Rb2TeCl4I2 (I4/m)

Rb2TeCl4I2 was derived from Rb2TeBr4I2 (I4/m; itself a constructed crystal) by replacing Br by Cl.

Method
The geometry is from r2SCAN (VASP, 450 eV cutoff) under symmetry constraints. Values from the hybrid HSE06 (VASP) and PBEsol (GPAW) follow a separate relaxation.

Computing times, on virtual CPUs of a shared Intel Xeon server
Method | k-points | One run
r2SCAN (VASP) | 5×5×5 | not given
r2SCAN (GPAW) | 5×5×5 | 5.5 min on 2 CPUs
PBEsol (GPAW) | 5×5×5 | 3 min on 2 CPUs
LAK (VASP) | 5×5×5 | not given
TASK (GPAW) | 5×5×5 | 7.1 min on 2 CPUs
DSH (VASP) | 3×3×3 | not given
HSE06 (VASP) | 2×2×2 | not given
One run is the wall time to compute the 9-atom cell from scratch, at fixed geometry with those k-points, plus any analysis of its bands, orbitals and charges, which differs between methods. One run of DSH (VASP) leaves out the run for its permittivity. Semilocal runs correct the energies, forces and stresses of HSE06 (VASP) for a coarse k-mesh, and a single run's time leaves them out.

Spin-orbit coupling is left out of the properties listed below, though the crystal holds I and Te. The formation energy's elemental references include the I2 molecule. The HSE06 k-mesh is coarse, which can put its gap about 0.05 eV off.

Structure
data_Rb2TeCl4I2
_symmetry_space_group_name_H-M 'I4/m'
_symmetry_Int_Tables_number 87
_cell_length_a 7.725
_cell_length_b 7.725
_cell_length_c 10.951
_cell_angle_alpha 90
_cell_angle_beta 90
_cell_angle_gamma 90
loop_
_atom_site_label
_atom_site_fract_x
_atom_site_fract_y
_atom_site_fract_z
Cl1 0.1633 0.2878 0
Rb1 0 0.5 0.25
Te1 0 0 0
I1 0 0 0.2696

Rb has 4 Cl at 3.43 and 4 I at 3.87 Å; Te has 4 Cl at 2.56 and 2 I at 2.95 Å.

Stability
At 0 K, PBEsol finds no imaginary vibration at the zone centre.

Properties
Property | r2SCAN | HSE06 | PBEsol
Band gap (eV) | 2.14 | 2.74 | 1.86
Formation energy (eV/atom) | −1.323 | −1.175 | −1.231
Volume per atom (Å³) | 36.31 | 38.27 | 34.52
Bulk modulus (GPa) | 10 | n/a | 10
Harmonic-mean electron mass (m_e) | 0.663 | 0.754 | 0.536
Harmonic-mean hole mass (m_e) | 1.38 | 1.79 | 1.28

In r2SCAN the gap is indirect; the valence edge is mainly I p and Cl p; the conduction edge is mainly Te p and I p. Local-orbital LDA in the program SIESTA disagrees on the volume per atom, giving 30.48 Å³. TASK in the program GPAW disagrees on the harmonic-mean electron mass, giving 0.950 m_e.